Relaxed structures from a DFT study of the reaction OH* → O* + H* (ligand's decomposition on a metal; following H2O → OH* + H) on bare Ir(111)

They can include metastable forms and reference structures, such as a clean host or a free molecule. Learned potentials proposed many of the starting structures, and made any amorphous part.

A slab (HIr64O), relaxed in r2SCAN+rVV10 with the first 32 atoms held:
66
Lattice="10.8437 0 0 -5.4218 9.3909 0 0 0 22.5" pbc="T T F"
Ir 0 1.565 6
Ir 2.711 1.565 6
Ir 5.422 1.565 6
Ir 8.133 1.565 6
Ir -1.355 3.913 6
Ir 1.355 3.913 6
Ir 4.066 3.913 6
Ir 6.777 3.913 6
Ir -2.711 6.261 6
Ir 0 6.261 6
Ir 2.711 6.261 6
Ir 5.422 6.261 6
Ir -4.066 8.608 6
Ir -1.355 8.608 6
Ir 1.355 8.608 6
Ir 4.066 8.608 6
Ir 1.355 0.783 8.213
Ir 4.066 0.783 8.213
Ir 6.777 0.783 8.213
Ir 9.488 0.783 8.213
Ir 0 3.13 8.213
Ir 2.711 3.13 8.213
Ir 5.422 3.13 8.213
Ir 8.133 3.13 8.213
Ir -1.356 5.478 8.213
Ir 1.355 5.478 8.213
Ir 4.066 5.478 8.213
Ir 6.777 5.478 8.213
Ir -2.711 7.826 8.213
Ir 0 7.826 8.213
Ir 2.711 7.826 8.213
Ir 5.422 7.826 8.213
Ir 0.007 0.007 10.386
Ir 2.716 0.005 10.396
Ir 5.422 0 10.395
Ir 8.131 0.001 10.389
Ir 6.772 2.348 10.39
Ir 9.486 2.347 10.387
Ir 1.354 2.378 10.434
Ir 4.065 2.352 10.394
Ir -0.003 4.695 10.383
Ir 2.705 4.695 10.4
Ir 5.42 4.698 10.388
Ir 8.128 4.699 10.387
Ir -1.331 7.031 10.433
Ir 1.35 7.041 10.399
Ir 4.067 7.047 10.375
Ir -4.059 7.051 10.385
Ir -1.409 3.882 12.543
Ir 2.774 6.296 12.536
Ir -0.004 1.554 12.568
Ir 2.716 1.568 12.571
Ir 5.421 1.564 12.574
Ir 8.128 1.553 12.568
Ir 1.334 3.915 12.63
Ir 4.079 3.912 12.571
Ir 6.765 3.914 12.567
Ir -0.01 6.238 12.628
Ir -2.722 6.263 12.566
Ir 5.435 6.266 12.565
Ir -4.065 8.608 12.567
Ir -1.351 8.61 12.572
Ir 1.362 8.619 12.571
Ir 4.078 8.615 12.565
O 0.675 5.086 14.293
H 1.424 5.519 14.731

A slab (HIr64O), relaxed in r2SCAN+rVV10 with the first 32 atoms held:
66
Lattice="10.8437 0 0 -5.4218 9.3909 0 0 0 22.5" pbc="T T F"
Ir 0 1.565 6
Ir 2.711 1.565 6
Ir 5.422 1.565 6
Ir 8.133 1.565 6
Ir -1.355 3.913 6
Ir 1.355 3.913 6
Ir 4.066 3.913 6
Ir 6.777 3.913 6
Ir -2.711 6.261 6
Ir 0 6.261 6
Ir 2.711 6.261 6
Ir 5.422 6.261 6
Ir -4.066 8.608 6
Ir -1.355 8.608 6
Ir 1.355 8.608 6
Ir 4.066 8.608 6
Ir 1.355 0.783 8.213
Ir 4.066 0.783 8.213
Ir 6.777 0.783 8.213
Ir 9.488 0.783 8.213
Ir 0 3.13 8.213
Ir 2.711 3.13 8.213
Ir 5.422 3.13 8.213
Ir 8.133 3.13 8.213
Ir -1.356 5.478 8.213
Ir 1.355 5.478 8.213
Ir 4.066 5.478 8.213
Ir 6.777 5.478 8.213
Ir -2.711 7.826 8.213
Ir 0 7.826 8.213
Ir 2.711 7.826 8.213
Ir 5.422 7.826 8.213
Ir -0.001 0.002 10.386
Ir 2.706 0.001 10.386
Ir 5.419 0.002 10.389
Ir 8.129 0.002 10.389
Ir 6.774 2.35 10.39
Ir -1.355 2.351 10.392
Ir 1.354 2.356 10.413
Ir 4.061 2.35 10.392
Ir -2.709 4.698 10.388
Ir 0.018 4.682 10.426
Ir 2.69 4.683 10.426
Ir 5.414 4.698 10.388
Ir -1.356 7.04 10.389
Ir 1.353 7.042 10.392
Ir 4.062 7.041 10.389
Ir 6.775 7.045 10.387
Ir -0.014 1.545 12.564
Ir 2.727 1.546 12.565
Ir 5.425 1.563 12.568
Ir 8.13 1.563 12.568
Ir -1.381 3.908 12.563
Ir 4.092 3.908 12.564
Ir 6.778 3.916 12.569
Ir -2.712 6.262 12.566
Ir -0.01 6.285 12.562
Ir 2.722 6.287 12.563
Ir 5.425 6.262 12.566
Ir -4.065 8.606 12.568
Ir -1.358 8.609 12.567
Ir 1.356 8.611 12.569
Ir 4.07 8.61 12.567
Ir 1.356 3.923 12.654
O 1.36 3.989 14.614
H 1.326 3.087 14.96

A slab (HIr64O), relaxed in r2SCAN+rVV10 with the first 32 atoms held:
66
Lattice="10.8437 0 0 -5.4218 9.3909 0 0 0 22.5" pbc="T T F"
Ir 0 1.565 6
Ir 2.711 1.565 6
Ir 5.422 1.565 6
Ir 8.133 1.565 6
Ir -1.355 3.913 6
Ir 1.355 3.913 6
Ir 4.066 3.913 6
Ir 6.777 3.913 6
Ir -2.711 6.261 6
Ir 0 6.261 6
Ir 2.711 6.261 6
Ir 5.422 6.261 6
Ir -4.066 8.608 6
Ir -1.355 8.608 6
Ir 1.355 8.608 6
Ir 4.066 8.608 6
Ir 1.355 0.783 8.213
Ir 4.066 0.783 8.213
Ir 6.777 0.783 8.213
Ir 9.488 0.783 8.213
Ir 0 3.13 8.213
Ir 2.711 3.13 8.213
Ir 5.422 3.13 8.213
Ir 8.133 3.13 8.213
Ir -1.356 5.478 8.213
Ir 1.355 5.478 8.213
Ir 4.066 5.478 8.213
Ir 6.777 5.478 8.213
Ir -2.711 7.826 8.213
Ir 0 7.826 8.213
Ir 2.711 7.826 8.213
Ir 5.422 7.826 8.213
Ir 0 0.005 10.387
Ir 2.706 0.004 10.387
Ir 5.419 0.002 10.389
Ir 8.131 0.001 10.39
Ir 6.773 2.349 10.39
Ir -1.356 2.351 10.393
Ir 1.352 2.368 10.425
Ir 4.061 2.35 10.391
Ir -2.712 4.698 10.389
Ir 0.007 4.69 10.413
Ir 2.686 4.685 10.43
Ir 5.414 4.697 10.387
Ir -1.358 7.042 10.389
Ir 1.352 7.042 10.392
Ir 4.062 7.04 10.388
Ir 6.773 7.046 10.386
Ir -0.016 1.545 12.564
Ir 2.729 1.543 12.565
Ir 5.426 1.562 12.57
Ir 8.13 1.563 12.568
Ir -1.38 3.91 12.562
Ir 4.094 3.907 12.565
Ir 6.779 3.915 12.567
Ir -2.712 6.261 12.568
Ir -0.01 6.283 12.561
Ir 2.721 6.286 12.564
Ir 5.426 6.262 12.566
Ir -4.065 8.605 12.567
Ir -1.356 8.606 12.567
Ir 1.356 8.611 12.568
Ir 4.07 8.607 12.569
Ir 1.369 3.909 12.655
O 1.268 3.973 14.612
H 1.932 3.375 14.981

A slab (HIr64O), relaxed in r2SCAN+rVV10 with the first 32 atoms held:
66
Lattice="10.8437 0 0 -5.4218 9.3909 0 0 0 22.5" pbc="T T F"
Ir 0 1.565 6
Ir 2.711 1.565 6
Ir 5.422 1.565 6
Ir 8.133 1.565 6
Ir -1.356 3.913 6
Ir 1.356 3.913 6
Ir 4.066 3.913 6
Ir 6.777 3.913 6
Ir -2.711 6.261 6
Ir 0 6.261 6
Ir 2.711 6.261 6
Ir 5.422 6.261 6
Ir -4.066 8.608 6
Ir -1.356 8.608 6
Ir 1.356 8.608 6
Ir 4.066 8.608 6
Ir 1.356 0.783 8.214
Ir 4.066 0.783 8.214
Ir 6.777 0.783 8.214
Ir 9.488 0.783 8.214
Ir 0 3.13 8.214
Ir 2.711 3.13 8.214
Ir 5.422 3.13 8.214
Ir 8.133 3.13 8.214
Ir -1.356 5.478 8.214
Ir 1.356 5.478 8.214
Ir 4.066 5.478 8.214
Ir 6.777 5.478 8.214
Ir -2.711 7.826 8.214
Ir 0 7.826 8.214
Ir 2.711 7.826 8.214
Ir 5.422 7.826 8.214
Ir 0.007 0.008 10.387
Ir 2.715 0.004 10.395
Ir 5.421 0.001 10.395
Ir 8.132 0.002 10.389
Ir 6.773 2.348 10.39
Ir 9.486 2.346 10.385
Ir 1.354 2.379 10.434
Ir 4.064 2.351 10.394
Ir -0.003 4.695 10.388
Ir 2.706 4.695 10.396
Ir 5.421 4.698 10.388
Ir 8.127 4.7 10.384
Ir -1.331 7.031 10.434
Ir 1.351 7.042 10.395
Ir 4.063 7.045 10.385
Ir -4.058 7.05 10.386
Ir -1.412 3.88 12.544
Ir 2.771 6.294 12.54
Ir -0.005 1.553 12.57
Ir 2.716 1.569 12.572
Ir 5.421 1.564 12.573
Ir 8.128 1.553 12.569
Ir 1.334 3.916 12.63
Ir 4.08 3.91 12.568
Ir 6.766 3.914 12.569
Ir -0.01 6.237 12.628
Ir -2.722 6.263 12.568
Ir 5.434 6.265 12.565
Ir -4.065 8.608 12.568
Ir -1.35 8.61 12.572
Ir 1.36 8.62 12.568
Ir 4.077 8.615 12.566
O 0.804 5.159 14.289
H 0.075 4.735 14.767

A slab (HIr64O), relaxed in r2SCAN+rVV10 with the first 32 atoms held:
66
Lattice="10.8437 0 0 -5.4218 9.3909 0 0 0 22.5" pbc="T T F"
Ir 0 1.565 6
Ir 2.711 1.565 6
Ir 5.422 1.565 6
Ir 8.133 1.565 6
Ir -1.356 3.913 6
Ir 1.356 3.913 6
Ir 4.066 3.913 6
Ir 6.777 3.913 6
Ir -2.711 6.261 6
Ir 0 6.261 6
Ir 2.711 6.261 6
Ir 5.422 6.261 6
Ir -4.066 8.608 6
Ir -1.356 8.608 6
Ir 1.356 8.608 6
Ir 4.066 8.608 6
Ir 1.356 0.783 8.214
Ir 4.066 0.783 8.214
Ir 6.777 0.783 8.214
Ir 9.488 0.783 8.214
Ir 0 3.13 8.214
Ir 2.711 3.13 8.214
Ir 5.422 3.13 8.214
Ir 8.133 3.13 8.214
Ir -1.356 5.478 8.214
Ir 1.356 5.478 8.214
Ir 4.066 5.478 8.214
Ir 6.777 5.478 8.214
Ir -2.711 7.826 8.214
Ir 0 7.826 8.214
Ir 2.711 7.826 8.214
Ir 5.422 7.826 8.214
Ir 0 0.005 10.389
Ir 2.706 0.001 10.388
Ir 5.42 0 10.389
Ir 8.13 0.002 10.39
Ir 4.062 2.349 10.388
Ir 6.777 2.349 10.385
Ir -1.355 2.351 10.395
Ir 1.35 2.37 10.417
Ir -2.708 4.694 10.389
Ir -0.001 4.697 10.388
Ir 2.705 4.696 10.386
Ir 5.42 4.696 10.39
Ir -4.069 7.046 10.389
Ir -1.342 7.034 10.408
Ir 1.352 7.042 10.382
Ir 4.048 7.035 10.408
Ir 0.002 1.529 12.592
Ir 2.726 1.558 12.565
Ir 5.417 1.561 12.567
Ir 8.123 1.553 12.57
Ir -1.422 3.9 12.592
Ir 4.114 3.884 12.568
Ir 6.777 3.92 12.566
Ir -2.703 6.262 12.563
Ir -0.024 6.286 12.638
Ir 2.742 6.28 12.637
Ir 5.416 6.259 12.562
Ir -4.062 8.602 12.566
Ir -1.354 8.6 12.563
Ir 4.065 8.599 12.562
Ir 1.355 8.656 12.566
Ir 1.396 3.898 12.664
H -0.032 3.08 13.613
O 1.368 5.525 13.914

A slab (HIr64O), relaxed in r2SCAN+rVV10 with the first 32 atoms held:
66
Lattice="10.8437 0 0 -5.4218 9.3909 0 0 0 22.5" pbc="T T F"
Ir 0 1.565 6
Ir 2.711 1.565 6
Ir 5.422 1.565 6
Ir 8.133 1.565 6
Ir -1.356 3.913 6
Ir 1.356 3.913 6
Ir 4.066 3.913 6
Ir 6.777 3.913 6
Ir -2.711 6.261 6
Ir 0 6.261 6
Ir 2.711 6.261 6
Ir 5.422 6.261 6
Ir -4.066 8.608 6
Ir -1.356 8.608 6
Ir 1.356 8.608 6
Ir 4.066 8.608 6
Ir 1.356 0.783 8.214
Ir 4.066 0.783 8.214
Ir 6.777 0.783 8.214
Ir 9.488 0.783 8.214
Ir 0 3.13 8.214
Ir 2.711 3.13 8.214
Ir 5.422 3.13 8.214
Ir 8.133 3.13 8.214
Ir -1.356 5.478 8.214
Ir 1.356 5.478 8.214
Ir 4.066 5.478 8.214
Ir 6.777 5.478 8.214
Ir -2.711 7.826 8.214
Ir 0 7.826 8.214
Ir 2.711 7.826 8.214
Ir 5.422 7.826 8.214
Ir -0.001 0.008 10.393
Ir 2.707 0 10.388
Ir 5.421 0 10.391
Ir 8.131 0.007 10.396
Ir -1.358 2.357 10.397
Ir 1.349 2.37 10.409
Ir 4.064 2.351 10.389
Ir 6.78 2.352 10.386
Ir -2.706 4.693 10.399
Ir -0.007 4.693 10.398
Ir 2.705 4.697 10.385
Ir 5.426 4.695 10.395
Ir -4.063 7.042 10.393
Ir -1.341 7.03 10.409
Ir 1.351 7.04 10.386
Ir 4.048 7.036 10.407
Ir 0.011 1.563 12.564
Ir 2.711 1.569 12.562
Ir 5.415 1.561 12.567
Ir 8.133 1.556 12.567
Ir 1.366 3.881 12.638
Ir 4.112 3.887 12.568
Ir 6.77 3.917 12.566
Ir -2.708 6.272 12.563
Ir -0.019 6.282 12.636
Ir 2.744 6.279 12.643
Ir 5.416 6.263 12.564
Ir -4.065 8.608 12.567
Ir -1.352 8.604 12.563
Ir 4.065 8.601 12.564
Ir 1.356 8.659 12.567
Ir -1.393 3.891 12.653
O 1.365 5.48 13.9
H -1.364 3.906 14.237
